Relaxed structures from a DFT study of Bi on N's site at the inversion domain boundary of the type IDB* on (10-10) in AlN (P63mc)

They can include metastable forms and reference structures, such as a clean host or a free molecule. Learned potentials proposed many of the starting structures, and made any amorphous part.

A guest at one site (Al168BiN167), relaxed in r2SCAN:
336
Lattice="9.3213 0 0 0 9.9579 0 0 0 37.7299" pbc="T T T"
N 0.004 3.001 0.834
N 3.103 3.001 0.834
N 6.214 3.007 0.821
Al 0.001 4.899 0.829
Al 3.106 4.899 0.829
Al 6.214 4.9 0.819
N -0.001 7.98 0.82
N 3.108 7.98 0.82
N 6.214 7.981 0.8
Al 0.003 9.881 0.813
Al 3.104 9.881 0.813
Al 6.214 9.879 0.77
N 1.554 0.505 1.715
N 4.678 0.519 1.661
N 7.75 0.519 1.661
Al 1.554 2.401 1.736
Al 4.663 2.417 1.72
Al 7.766 2.417 1.72
N 1.554 5.486 1.724
N 4.666 5.485 1.719
N 7.763 5.485 1.719
Al 1.554 7.389 1.712
Al 4.668 7.382 1.696
Al 7.76 7.382 1.696
Al 4.703 9.879 3.421
Al 7.725 9.879 3.421
N 1.554 2.972 3.539
N 4.666 2.995 3.519
N 7.762 2.995 3.519
Al 1.554 4.87 3.514
Al 4.672 4.888 3.516
Al 7.757 4.888 3.516
N 1.554 7.978 3.507
N 4.677 7.979 3.48
N 7.751 7.979 3.48
Al 1.554 9.881 3.519
N 3.182 0.509 4.31
N 9.246 0.509 4.31
Al 3.122 7.341 4.341
Al 9.307 7.341 4.341
N 6.214 0.503 4.399
Al 6.214 2.414 4.422
N 3.109 5.472 4.381
N 6.214 5.491 4.436
N 9.319 5.472 4.381
Al 6.214 7.387 4.403
Al 3.114 2.42 4.452
Al 9.314 2.42 4.452
Al 3.481 9.711 5.986
Al 8.947 9.711 5.986
N 3.204 7.846 6.13
N 9.224 7.846 6.13
N 6.214 3.017 6.22
N 3.148 3.133 6.22
N 9.28 3.133 6.22
Al 6.214 4.895 6.249
Al 3.15 5.008 6.217
Al 9.278 5.008 6.217
N 6.214 8.012 6.199
Al 6.214 9.905 6.227
N 4.737 0.534 7.106
N 7.691 0.534 7.106
Al 4.651 2.461 7.105
Al 7.777 2.461 7.105
N 1.554 5.462 7.136
Al 4.703 7.384 7.108
Al 7.725 7.384 7.108
Al 1.553 7.53 7.102
Bi 1.553 0.37 7.204
Al 1.553 2.901 7.207
N 4.696 5.499 7.153
N 7.733 5.499 7.153
Al 4.643 0.648 9.015
Al 7.785 0.648 9.015
N 4.648 2.571 8.999
N 7.78 2.571 8.999
Al 1.554 5.629 9.035
Al 4.672 5.652 9.029
Al 7.756 5.652 9.029
N 1.554 7.515 9.024
N 4.658 7.583 8.99
N 7.771 7.583 8.99
N 1.554 2.764 9.148
Al 1.554 0.878 9.518
N 6.214 0.091 9.899
Al 6.214 3.15 9.866
Al 3.16 3.23 9.942
Al 9.268 3.23 9.942
N 3.136 5.098 9.92
N 6.214 5.051 9.903
N 9.292 5.098 9.92
Al 0.012 8.162 9.886
Al 3.095 8.162 9.886
Al 6.214 8.163 9.872
N 3.16 0.103 10.054
N 9.268 0.103 10.054
Al 6.214 0.682 11.703
N 3.12 2.59 11.731
N 6.214 2.584 11.687
N 9.308 2.59 11.731
Al 3.112 5.684 11.711
Al 6.214 5.663 11.695
Al 9.316 5.684 11.711
N 3.109 7.574 11.701
N 6.214 7.562 11.678
N 9.319 7.574 11.701
Al 3.16 0.69 11.814
Al 9.269 0.69 11.814
N 1.554 0.108 12.631
Al 1.554 3.183 12.605
Al 4.676 3.18 12.61
Al 7.753 3.18 12.61
N 1.554 5.081 12.593
N 4.666 5.078 12.6
N 7.763 5.078 12.6
Al 4.669 8.148 12.596
Al 7.76 8.148 12.596
Al 1.554 8.158 12.596
N 4.699 0.087 12.652
N 7.73 0.087 12.652
Al 1.554 0.688 14.42
Al 4.677 0.683 14.427
Al 7.752 0.683 14.427
N 1.554 2.586 14.399
N 4.667 2.583 14.402
N 7.761 2.583 14.402
Al 1.554 5.664 14.389
Al 4.663 5.662 14.393
Al 7.765 5.662 14.393
N 1.554 7.563 14.39
N 4.664 7.558 14.392
N 7.765 7.558 14.392
N 3.111 0.091 15.298
N 6.214 0.085 15.321
N 9.318 0.091 15.298
Al 3.109 3.172 15.289
Al 6.214 3.174 15.299
Al 9.32 3.172 15.289
N 0 5.07 15.282
N 3.107 5.07 15.282
N 6.214 5.069 15.289
Al 3.109 8.148 15.284
Al 6.214 8.145 15.292
Al 9.32 8.148 15.284
Al 3.108 0.676 17.087
Al 6.214 0.676 17.099
Al 9.32 0.676 17.087
N -0.001 2.575 17.079
N 3.108 2.575 17.079
N 6.214 2.575 17.087
Al 0 5.655 17.075
Al 3.107 5.655 17.075
Al 6.214 5.655 17.08
N 0 7.553 17.075
N 3.108 7.553 17.075
N 6.214 7.551 17.081
N 1.554 0.082 17.973
N 4.658 0.081 17.979
N 7.77 0.081 17.979
Al 1.554 3.164 17.97
Al 4.659 3.164 17.974
Al 7.769 3.164 17.974
N 1.554 5.062 17.966
N 4.659 5.062 17.968
N 7.769 5.062 17.968
Al 1.554 8.141 17.968
Al 4.66 8.141 17.972
Al 7.768 8.141 17.972
Al 1.554 0.668 19.763
Al 4.659 0.668 19.767
Al 7.769 0.668 19.767
N 1.554 2.567 19.76
N 4.66 2.567 19.763
N 7.768 2.567 19.763
Al 1.554 5.647 19.758
Al 4.66 5.647 19.76
Al 7.768 5.647 19.76
N 1.554 7.545 19.758
N 4.66 7.545 19.76
N 7.768 7.545 19.76
N 0.001 5.054 20.649
N 3.106 5.054 20.649
N 6.214 5.054 20.649
N 0.001 0.074 20.653
N 3.106 0.074 20.653
N 6.214 0.074 20.653
Al 0.001 3.156 20.652
Al 3.106 3.156 20.652
Al 6.214 3.156 20.652
Al 0.001 8.134 20.651
Al 3.107 8.134 20.651
Al 6.214 8.134 20.651
Al 0.001 0.659 22.444
Al 3.107 0.659 22.444
Al 6.214 0.659 22.444
N 0 2.559 22.441
N 3.107 2.559 22.441
N 6.214 2.558 22.441
Al 0 5.638 22.441
Al 3.107 5.638 22.441
Al 6.214 5.638 22.441
N 0 7.537 22.44
N 3.107 7.537 22.44
N 6.214 7.537 22.44
N 1.554 0.066 23.332
N 4.66 0.066 23.331
N 7.768 0.066 23.331
Al 4.661 3.15 23.326
Al 7.768 3.15 23.326
Al 1.554 3.15 23.327
N 1.554 5.046 23.33
N 4.661 5.046 23.33
N 7.768 5.046 23.33
Al 1.554 8.129 23.326
Al 4.661 8.129 23.326
Al 7.768 8.129 23.326
Al 1.554 0.655 25.128
Al 4.661 0.655 25.128
Al 7.768 0.655 25.128
N 1.554 2.543 25.117
N 4.661 2.543 25.117
N 7.768 2.543 25.117
Al 1.554 5.634 25.128
Al 4.661 5.634 25.127
Al 7.768 5.634 25.127
N 1.554 7.522 25.116
N 4.661 7.522 25.116
N 7.768 7.522 25.116
N 0 0.068 25.985
N 3.107 0.068 25.985
N 6.214 0.068 25.985
Al 0 3.128 25.979
Al 3.107 3.128 25.979
Al 6.214 3.128 25.979
N 0 5.047 25.985
N 3.107 5.047 25.985
N 6.214 5.047 25.985
Al 0 8.107 25.979
Al 3.107 8.107 25.979
Al 6.214 8.107 25.979
N 0 3.024 27.855
N 3.107 3.024 27.855
N 6.214 3.024 27.855
Al 0 4.943 27.861
Al 3.107 4.943 27.861
Al 6.214 4.943 27.861
N 0 8.003 27.854
N 3.107 8.003 27.854
N 6.214 8.003 27.854
Al 0 9.922 27.86
Al 3.107 9.922 27.86
Al 6.214 9.922 27.86
N 1.554 0.549 28.721
N 4.661 0.549 28.722
N 7.768 0.549 28.722
Al 1.554 2.437 28.712
Al 4.661 2.437 28.713
Al 7.768 2.437 28.713
N 1.554 5.528 28.723
N 4.661 5.528 28.724
N 7.768 5.528 28.724
Al 1.554 7.416 28.711
Al 4.661 7.416 28.712
Al 7.768 7.416 28.712
N 1.554 3.026 30.509
N 4.661 3.026 30.51
N 7.768 3.026 30.51
Al 1.554 4.921 30.514
Al 4.661 4.921 30.515
Al 7.768 4.921 30.515
N 1.554 8.005 30.508
N 4.661 8.005 30.509
N 7.768 8.005 30.509
Al 1.554 9.9 30.511
Al 4.661 9.9 30.512
Al 7.768 9.9 30.512
N 0.001 0.534 31.396
N 3.106 0.534 31.396
N 6.214 0.534 31.397
Al 0 2.434 31.398
Al 3.107 2.434 31.398
Al 6.214 2.434 31.399
N 0 5.513 31.4
N 3.107 5.513 31.4
N 6.214 5.513 31.401
Al 0 7.412 31.396
Al 3.107 7.412 31.396
Al 6.214 7.412 31.397
N 0.001 3.018 33.19
N 3.106 3.018 33.19
N 6.214 3.018 33.192
Al 0.001 4.916 33.19
Al 3.106 4.916 33.19
Al 6.214 4.916 33.19
N 0.001 7.997 33.187
N 3.106 7.997 33.187
N 6.214 7.997 33.188
Al 0.002 9.895 33.184
Al 3.106 9.895 33.184
Al 6.214 9.896 33.186
N 1.554 0.526 34.076
N 4.658 0.527 34.071
N 7.77 0.527 34.071
Al 1.554 2.425 34.083
Al 4.659 2.425 34.081
Al 7.769 2.425 34.081
N 1.554 5.504 34.083
N 4.66 5.504 34.08
N 7.769 5.504 34.08
Al 1.554 7.403 34.079
Al 4.659 7.403 34.076
Al 7.769 7.403 34.076
N 1.554 3.01 35.875
N 4.658 3.01 35.873
N 7.771 3.01 35.873
Al 1.554 4.908 35.873
Al 4.659 4.908 35.87
Al 7.77 4.908 35.87
N 1.554 7.988 35.869
N 4.658 7.989 35.865
N 7.771 7.989 35.865
Al 1.554 9.887 35.864
Al 4.656 9.888 35.857
Al 7.773 9.888 35.857
N 6.214 0.522 36.728
Al 6.214 7.392 36.746
N 0.002 0.518 36.754
N 3.105 0.518 36.754
Al 0.002 2.417 36.768
Al 3.106 2.417 36.768
Al 6.214 2.419 36.759
N 0 5.496 36.767
N 3.107 5.496 36.767
N 6.214 5.496 36.758
Al 0 7.394 36.759
Al 3.107 7.394 36.759

A guest at one site (Al168BiN167), relaxed in r2SCAN:
336
Lattice="9.3213 0 0 0 9.9579 0 0 0 37.7299" pbc="T T T"
N 0 3.052 0.801
N 3.135 3.058 0.79
N 6.186 3.058 0.79
Al 0 4.956 0.824
Al 3.115 4.955 0.825
Al 6.206 4.955 0.825
N 0 8.032 0.835
N 3.116 8.031 0.819
N 6.206 8.031 0.819
Al 0 9.931 0.825
Al 3.117 9.928 0.818
Al 6.205 9.928 0.818
Al 1.588 2.472 1.647
Al 7.733 2.472 1.647
N 1.563 0.572 1.705
N 4.661 0.563 1.735
N 7.758 0.572 1.705
Al 4.661 2.468 1.729
N 1.56 5.542 1.712
N 4.661 5.541 1.74
N 7.761 5.542 1.712
Al 1.566 7.436 1.712
Al 4.661 7.441 1.731
Al 7.755 7.436 1.712
N 1.592 3.053 3.416
N 7.729 3.053 3.416
N 4.661 3.048 3.531
Al 4.661 4.942 3.54
Al 1.535 4.973 3.523
Al 7.786 4.973 3.523
N 4.661 8.031 3.525
N 1.61 8.057 3.492
N 7.711 8.057 3.492
Al 1.605 9.924 3.493
Al 4.661 9.94 3.534
Al 7.716 9.924 3.493
Al 0 2.316 4.075
N 0 5.74 4.317
Al 0 7.604 4.32
N 0 0.446 4.36
N 3.11 0.581 4.448
N 6.211 0.581 4.448
Al 3.097 2.483 4.438
Al 6.224 2.483 4.438
N 3.099 5.52 4.441
N 6.222 5.52 4.441
Al 3.118 7.422 4.427
Al 6.203 7.422 4.427
Al 0 5.731 6.211
N 0 8.006 6.225
N 3.166 8.053 6.205
N 6.155 8.054 6.205
Al 3.164 9.902 6.23
Al 6.157 9.902 6.23
Al 0 0.042 6.252
N 3.177 3.052 6.265
N 6.144 3.052 6.265
Bi 0 3.279 6.302
Al 3.081 4.965 6.267
Al 6.24 4.965 6.267
N 4.661 5.51 7.124
N 1.636 5.772 7.131
N 7.685 5.772 7.131
Al 4.661 7.413 7.118
N 1.619 0.354 7.221
N 7.702 0.354 7.221
N 4.661 0.568 7.16
Al 4.661 2.488 7.155
Al 1.633 7.66 7.187
Al 7.688 7.66 7.187
Al 1.884 2.252 7.327
Al 7.438 2.252 7.327
N 4.661 2.553 9.047
Al 4.661 5.592 9.007
Al 1.558 5.678 8.993
Al 7.763 5.678 8.993
N 4.661 7.513 9.012
Al 1.568 0.507 9.128
Al 7.753 0.507 9.128
Al 4.661 0.627 9.053
N 1.558 7.609 9.077
N 7.763 7.609 9.077
N 1.625 2.415 9.154
N 7.696 2.415 9.154
N 0 5.015 9.844
Al 0 3.093 9.85
N 3.094 5.023 9.888
N 6.227 5.023 9.888
Al 3.139 8.099 9.932
Al 6.182 8.099 9.932
N 0 0.016 9.972
N 3.15 0.014 9.958
N 6.171 0.014 9.958
Al 3.124 3.127 9.958
Al 6.197 3.127 9.958
Al 0 8.108 9.957
Al 3.12 0.639 11.736
Al 6.202 0.639 11.736
Al 0 0.655 11.738
N 0 2.549 11.695
N 3.124 2.536 11.744
N 6.197 2.536 11.744
Al 0 5.589 11.677
Al 3.106 5.611 11.698
Al 6.215 5.611 11.698
N 0 7.488 11.725
N 3.114 7.503 11.719
N 6.207 7.503 11.719
N 1.556 0.042 12.608
N 4.661 0.038 12.63
N 7.766 0.042 12.608
Al 1.551 3.123 12.599
Al 4.661 3.129 12.635
Al 7.77 3.122 12.599
N 1.553 5.019 12.585
N 4.661 5.025 12.594
N 7.769 5.019 12.585
Al 1.555 8.095 12.603
Al 4.661 8.097 12.617
Al 7.766 8.095 12.603
Al 1.555 0.635 14.399
Al 4.661 0.636 14.411
Al 7.767 0.635 14.399
N 1.552 2.534 14.394
N 4.661 2.534 14.416
N 7.769 2.534 14.394
Al 1.552 5.613 14.38
Al 4.661 5.615 14.389
Al 7.769 5.613 14.38
N 1.555 7.512 14.394
N 4.661 7.511 14.403
N 7.766 7.512 14.394
N 0 0.044 15.286
N 3.105 0.044 15.293
N 6.216 0.044 15.293
Al 0 3.126 15.284
Al 3.103 3.126 15.29
Al 6.218 3.126 15.29
N 0 5.024 15.276
N 3.105 5.025 15.278
N 6.217 5.025 15.278
Al 0 8.103 15.284
Al 3.106 8.103 15.289
Al 6.216 8.103 15.289
Al 0 0.638 17.076
Al 3.106 0.639 17.08
Al 6.216 0.639 17.08
N 0 2.537 17.075
N 3.105 2.537 17.08
N 6.216 2.537 17.08
Al 0 5.617 17.068
Al 3.106 5.617 17.07
Al 6.215 5.617 17.07
N 0 7.515 17.074
N 3.106 7.515 17.078
N 6.215 7.515 17.078
N 1.552 0.048 17.968
N 4.661 0.048 17.968
N 7.769 0.048 17.968
Al 1.552 3.129 17.968
Al 4.661 3.129 17.966
Al 7.769 3.129 17.968
N 1.553 5.027 17.963
N 4.661 5.027 17.961
N 7.769 5.027 17.963
Al 1.553 8.107 17.967
Al 4.661 8.107 17.967
Al 7.769 8.107 17.967
Al 1.553 0.641 19.757
Al 4.661 0.641 19.757
Al 7.768 0.641 19.757
N 1.553 2.54 19.757
N 4.661 2.54 19.757
N 7.768 2.54 19.757
Al 1.553 5.62 19.753
Al 4.661 5.62 19.752
Al 7.768 5.62 19.753
N 1.553 7.519 19.756
N 4.661 7.518 19.756
N 7.768 7.519 19.756
N 0 0.051 20.647
N 3.107 0.051 20.646
N 6.214 0.051 20.646
Al 0 3.133 20.647
Al 3.107 3.133 20.646
Al 6.214 3.133 20.646
N 0 5.031 20.645
N 3.107 5.031 20.644
N 6.214 5.031 20.644
Al 0 8.111 20.646
Al 3.107 8.111 20.646
Al 6.214 8.111 20.646
Al 0 0.643 22.437
Al 3.107 0.643 22.437
Al 6.214 0.643 22.437
N 0 2.543 22.437
N 3.107 2.543 22.436
N 6.214 2.543 22.436
Al 0 5.622 22.436
Al 3.107 5.622 22.435
Al 6.214 5.622 22.435
N 0 7.522 22.437
N 3.107 7.522 22.436
N 6.214 7.522 22.436
N 1.554 0.055 23.326
N 4.661 0.055 23.326
N 7.768 0.055 23.326
Al 1.554 3.138 23.321
Al 4.661 3.138 23.321
Al 7.768 3.138 23.321
N 1.554 5.034 23.325
N 4.661 5.034 23.325
N 7.768 5.034 23.325
Al 1.554 8.117 23.322
Al 4.661 8.117 23.321
Al 7.768 8.117 23.322
Al 1.554 0.651 25.122
Al 4.661 0.651 25.122
Al 7.768 0.651 25.122
N 1.554 2.539 25.113
N 4.661 2.539 25.113
N 7.768 2.539 25.113
Al 1.554 5.63 25.121
Al 4.661 5.63 25.121
Al 7.768 5.63 25.121
N 1.554 7.518 25.114
N 4.661 7.518 25.114
N 7.768 7.518 25.114
N 0 0.067 25.979
N 3.107 0.067 25.98
N 6.214 0.067 25.98
Al 0 3.127 25.975
Al 3.107 3.127 25.975
Al 6.214 3.127 25.975
N 0 5.046 25.979
N 3.107 5.046 25.979
N 6.214 5.046 25.979
Al 0 8.106 25.976
Al 3.107 8.106 25.976
Al 6.214 8.106 25.976
N 0 3.031 27.851
N 3.107 3.031 27.851
N 6.214 3.031 27.851
Al 0 4.951 27.855
Al 3.107 4.951 27.855
Al 6.214 4.951 27.855
N 0 8.01 27.852
N 3.107 8.01 27.853
N 6.214 8.01 27.853
Al 0 9.929 27.855
Al 3.107 9.929 27.856
Al 6.214 9.929 27.856
N 1.553 0.559 28.718
N 4.661 0.559 28.718
N 7.768 0.559 28.718
Al 1.553 2.448 28.708
Al 4.661 2.448 28.708
Al 7.768 2.448 28.708
N 1.553 5.539 28.718
N 4.661 5.539 28.717
N 7.768 5.539 28.718
Al 1.553 7.427 28.71
Al 4.661 7.427 28.71
Al 7.768 7.427 28.71
N 1.553 3.044 30.504
N 4.661 3.044 30.504
N 7.769 3.044 30.504
Al 1.553 4.94 30.51
Al 4.661 4.94 30.51
Al 7.768 4.94 30.51
N 1.553 8.022 30.506
N 4.661 8.022 30.507
N 7.768 8.022 30.506
Al 1.553 9.918 30.51
Al 4.661 9.918 30.51
Al 7.768 9.918 30.51
N 0 0.555 31.396
N 3.107 0.555 31.394
N 6.215 0.555 31.394
Al 0 2.455 31.394
Al 3.106 2.455 31.391
Al 6.215 2.455 31.391
N 0 5.534 31.397
N 3.107 5.535 31.395
N 6.215 5.535 31.395
Al 0 7.434 31.397
Al 3.106 7.434 31.396
Al 6.215 7.434 31.396
N 0 3.047 33.185
N 3.105 3.047 33.18
N 6.216 3.047 33.18
Al 0 4.946 33.188
Al 3.106 4.946 33.185
Al 6.215 4.946 33.185
N 0 8.026 33.189
N 3.106 8.026 33.187
N 6.216 8.026 33.187
Al 0 9.924 33.188
Al 3.106 9.923 33.185
Al 6.215 9.923 33.185
N 1.554 0.558 34.078
N 4.661 0.558 34.072
N 7.767 0.558 34.078
Al 1.554 2.458 34.073
Al 4.661 2.457 34.064
Al 7.767 2.458 34.073
N 1.554 5.538 34.079
N 4.661 5.539 34.073
N 7.767 5.538 34.079
Al 1.553 7.436 34.081
Al 4.661 7.436 34.075
Al 7.768 7.436 34.081
N 4.661 3.053 35.845
N 1.556 3.05 35.862
N 7.765 3.05 35.862
Al 1.555 4.95 35.871
Al 4.661 4.95 35.863
Al 7.766 4.95 35.871
N 1.554 8.029 35.873
N 4.661 8.029 35.864
N 7.768 8.029 35.873
Al 1.555 9.927 35.869
Al 4.661 9.925 35.861
Al 7.767 9.927 35.869
Al 0 2.46 36.745
Al 3.118 2.461 36.741
Al 6.203 2.461 36.741
N 0 0.56 36.761
N 3.112 0.561 36.757
N 6.21 0.561 36.757
N 0 5.543 36.761
N 3.111 5.542 36.761
N 6.21 5.542 36.761
Al 0 7.441 36.767
Al 3.111 7.439 36.76
Al 6.211 7.439 36.76

A guest at one site (Al168BiN167), relaxed in r2SCAN:
336
Lattice="9.3213 0 0 0 9.9579 0 0 0 37.7299" pbc="T T T"
Al 3.147 9.91 0.744
Al 6.174 9.91 0.744
N 0 3.01 0.846
N 3.115 3.027 0.82
N 6.207 3.027 0.82
Al 0 4.91 0.822
Al 3.117 4.918 0.82
Al 6.204 4.918 0.82
N 0 8.021 0.824
N 3.123 8.01 0.805
N 6.199 8.01 0.805
Al 0 9.922 0.833
N 1.627 0.536 1.633
N 7.694 0.536 1.633
N 4.661 0.533 1.708
Al 4.661 2.443 1.732
N 1.557 5.529 1.679
N 4.661 5.514 1.745
N 7.764 5.529 1.679
Al 1.562 7.394 1.668
Al 4.661 7.412 1.726
Al 7.759 7.394 1.668
Al 1.566 2.455 1.755
Al 7.756 2.455 1.755
Al 1.866 9.743 3.332
Al 7.455 9.743 3.332
N 4.661 3.02 3.535
N 1.63 3.209 3.492
N 7.692 3.209 3.492
Al 4.661 4.908 3.548
Al 1.627 5.074 3.5
Al 7.694 5.074 3.5
N 1.622 7.873 3.489
N 7.699 7.873 3.489
N 4.661 8.017 3.521
Al 4.661 9.92 3.521
N 3.181 0.537 4.431
N 6.14 0.537 4.431
Al 3.088 2.449 4.425
Al 6.234 2.449 4.425
Bi 0 0.687 4.521
Al 0 3.137 4.455
N 0 5.479 4.465
N 3.151 5.528 4.485
N 6.171 5.528 4.485
Al 3.153 7.392 4.463
Al 6.168 7.392 4.463
Al 0 7.508 4.454
N 3.095 3.008 6.249
N 6.226 3.008 6.249
N 3.112 8.024 6.245
N 6.21 8.024 6.245
Al 3.119 4.904 6.276
Al 6.203 4.904 6.276
Al 3.098 9.918 6.26
Al 6.223 9.918 6.26
N 0 3.204 6.372
Al 0 5.059 6.374
N 0 7.879 6.36
Al 0 9.723 6.745
N 4.661 0.52 7.143
Al 4.661 2.432 7.122
N 4.661 5.508 7.149
Al 4.661 7.44 7.134
Al 1.535 2.453 7.153
Al 7.787 2.453 7.153
N 1.609 5.52 7.182
N 7.713 5.52 7.182
Al 1.611 7.401 7.171
Al 7.71 7.401 7.171
N 1.61 0.505 7.292
N 7.711 0.505 7.292
Al 4.661 0.637 9.031
N 4.661 2.56 9.012
Al 4.661 5.623 9.03
N 1.562 7.543 9.048
N 4.661 7.546 9.017
N 7.76 7.543 9.048
Al 1.589 0.678 9.129
Al 7.732 0.678 9.129
N 1.557 2.585 9.051
N 7.764 2.585 9.051
Al 1.567 5.618 9.059
Al 7.754 5.618 9.059
N 0 0.063 9.928
Al 0 3.162 9.903
Al 3.119 3.153 9.898
Al 6.202 3.153 9.898
N 0 5.049 9.912
N 3.12 5.04 9.919
N 6.201 5.04 9.919
Al 0 8.123 9.908
Al 3.115 8.13 9.907
Al 6.206 8.13 9.907
N 3.133 0.058 9.951
N 6.188 0.058 9.951
Al 0 0.661 11.724
Al 3.121 0.662 11.73
Al 6.201 0.662 11.73
N 0 2.558 11.703
N 3.112 2.559 11.702
N 6.209 2.559 11.702
Al 0 5.641 11.708
Al 3.112 5.639 11.71
Al 6.209 5.639 11.71
N 0 7.537 11.705
N 3.111 7.534 11.704
N 6.21 7.534 11.704
N 1.556 0.067 12.602
N 4.661 0.064 12.622
N 7.765 0.067 12.602
Al 1.556 3.146 12.591
Al 4.661 3.148 12.599
Al 7.766 3.146 12.591
N 1.554 5.046 12.592
N 4.661 5.046 12.602
N 7.767 5.046 12.592
Al 1.556 8.125 12.594
Al 4.661 8.123 12.602
Al 7.765 8.125 12.594
Al 1.554 0.657 14.392
Al 4.661 0.658 14.403
Al 7.767 0.657 14.392
N 1.554 2.556 14.385
N 4.661 2.556 14.391
N 7.767 2.556 14.385
Al 1.554 5.636 14.385
Al 4.661 5.635 14.391
Al 7.767 5.636 14.385
N 1.554 7.534 14.386
N 4.661 7.533 14.392
N 7.767 7.534 14.386
N 0 0.065 15.279
N 3.105 0.065 15.285
N 6.216 0.065 15.285
Al 0 3.146 15.276
Al 3.106 3.146 15.28
Al 6.215 3.146 15.28
N 0 5.044 15.275
N 3.106 5.044 15.278
N 6.215 5.044 15.278
Al 0 8.124 15.277
Al 3.107 8.124 15.281
Al 6.215 8.124 15.281
Al 0 0.655 17.069
Al 3.106 0.655 17.072
Al 6.215 0.655 17.072
N 0 2.553 17.067
N 3.107 2.553 17.069
N 6.215 2.553 17.069
Al 0 5.633 17.066
Al 3.107 5.634 17.068
Al 6.215 5.634 17.068
N 0 7.532 17.067
N 3.107 7.532 17.07
N 6.215 7.532 17.07
N 1.552 0.063 17.961
N 4.661 0.063 17.961
N 7.769 0.063 17.961
Al 1.553 3.144 17.96
Al 4.661 3.144 17.96
Al 7.768 3.144 17.96
N 1.553 5.042 17.958
N 4.661 5.042 17.958
N 7.768 5.042 17.958
Al 1.553 8.122 17.96
Al 4.661 8.122 17.96
Al 7.768 8.122 17.96
N 1.553 2.551 19.749
N 4.661 2.551 19.75
N 7.768 2.551 19.749
Al 1.553 5.631 19.748
Al 4.661 5.631 19.749
Al 7.768 5.631 19.748
N 1.553 7.53 19.749
N 4.661 7.53 19.75
N 7.768 7.53 19.749
Al 1.553 0.653 19.75
Al 4.661 0.653 19.75
Al 7.768 0.653 19.75
N 0 0.061 20.64
N 3.107 0.061 20.64
N 6.214 0.061 20.64
Al 0 3.142 20.64
Al 3.107 3.142 20.64
Al 6.214 3.142 20.64
N 0 5.04 20.639
N 3.107 5.04 20.639
N 6.214 5.04 20.639
Al 0 8.121 20.64
Al 3.107 8.121 20.64
Al 6.214 8.121 20.64
Al 0 0.649 22.431
Al 3.107 0.649 22.431
Al 6.214 0.649 22.431
N 0 2.549 22.43
N 3.107 2.549 22.43
N 6.214 2.549 22.43
Al 0 5.628 22.431
Al 3.107 5.628 22.43
Al 6.214 5.628 22.43
N 0 7.528 22.43
N 3.107 7.528 22.43
N 6.214 7.528 22.43
N 1.554 0.059 23.319
N 4.661 0.059 23.319
N 7.768 0.059 23.319
Al 1.554 3.142 23.315
Al 4.661 3.142 23.315
Al 7.768 3.142 23.315
N 1.554 5.038 23.319
N 4.661 5.038 23.319
N 7.768 5.038 23.319
Al 1.554 8.121 23.315
Al 4.661 8.121 23.315
Al 7.768 8.121 23.315
Al 1.554 0.651 25.116
Al 4.661 0.651 25.116
Al 7.768 0.651 25.116
N 1.554 2.54 25.107
N 4.661 2.54 25.107
N 7.768 2.54 25.107
Al 1.554 5.63 25.116
Al 4.661 5.63 25.116
Al 7.768 5.63 25.116
N 1.554 7.518 25.106
N 4.661 7.518 25.107
N 7.768 7.518 25.106
N 0 0.066 25.972
N 3.107 0.066 25.973
N 6.214 0.066 25.973
Al 0 3.126 25.969
Al 3.107 3.126 25.97
Al 6.214 3.126 25.97
N 0 5.045 25.974
N 3.107 5.045 25.974
N 6.214 5.045 25.974
Al 0 8.105 25.968
Al 3.107 8.105 25.969
Al 6.214 8.105 25.969
N 0 3.027 27.845
N 3.107 3.027 27.846
N 6.214 3.027 27.846
N 0 8.005 27.844
N 3.107 8.005 27.845
N 6.214 8.005 27.845
Al 0 9.925 27.848
Al 3.107 9.925 27.849
Al 6.214 9.925 27.849
Al 0 4.946 27.85
Al 3.107 4.946 27.851
Al 6.214 4.946 27.851
N 1.553 0.554 28.71
N 4.661 0.553 28.711
N 7.768 0.554 28.71
Al 1.553 2.442 28.703
Al 4.661 2.442 28.704
Al 7.768 2.442 28.703
N 1.553 5.532 28.713
N 4.661 5.532 28.714
N 7.768 5.532 28.713
Al 1.553 7.42 28.702
Al 4.661 7.42 28.703
Al 7.768 7.42 28.702
N 1.553 3.034 30.5
N 4.661 3.034 30.502
N 7.769 3.034 30.5
Al 1.553 4.93 30.505
Al 4.661 4.929 30.506
Al 7.769 4.93 30.505
N 1.552 8.013 30.499
N 4.661 8.013 30.5
N 7.769 8.013 30.499
Al 1.552 9.909 30.5
Al 4.661 9.909 30.502
Al 7.769 9.909 30.5
N 0 0.544 31.387
N 3.105 0.545 31.383
N 6.217 0.545 31.383
Al 0 2.444 31.392
Al 3.106 2.444 31.389
Al 6.216 2.444 31.389
N 0 5.523 31.393
N 3.106 5.523 31.391
N 6.215 5.523 31.391
Al 0 7.422 31.39
Al 3.106 7.422 31.387
Al 6.215 7.422 31.387
N 0 3.032 33.184
N 3.104 3.032 33.182
N 6.217 3.032 33.182
Al 0 4.93 33.185
Al 3.105 4.929 33.181
Al 6.216 4.929 33.181
N 0 8.01 33.182
N 3.105 8.011 33.178
N 6.217 8.011 33.178
Al 0 9.909 33.177
Al 3.102 9.91 33.17
Al 6.219 9.91 33.17
N 4.661 0.545 34.042
N 1.551 0.542 34.067
N 7.77 0.542 34.067
Al 1.552 2.441 34.078
Al 4.661 2.442 34.068
Al 7.769 2.441 34.078
N 1.554 5.52 34.077
N 4.661 5.52 34.068
N 7.767 5.52 34.077
Al 1.553 7.419 34.073
Al 4.661 7.416 34.062
Al 7.768 7.419 34.073
N 4.661 8.007 35.849
Al 4.661 9.906 35.817
N 1.55 3.029 35.872
N 4.661 3.034 35.857
N 7.771 3.029 35.872
Al 1.553 4.927 35.869
Al 4.661 4.927 35.857
Al 7.768 4.927 35.869
N 1.554 8.008 35.866
N 7.767 8.008 35.866
Al 1.55 9.909 35.857
Al 7.771 9.909 35.857
N 3.123 0.545 36.707
N 6.198 0.545 36.707
Al 3.114 7.412 36.746
Al 6.208 7.412 36.746
N 0 0.537 36.757
Al 0 2.434 36.773
Al 3.111 2.444 36.756
Al 6.211 2.444 36.756
N 0 5.517 36.763
N 3.113 5.516 36.757
N 6.209 5.516 36.757
Al 0 7.421 36.759
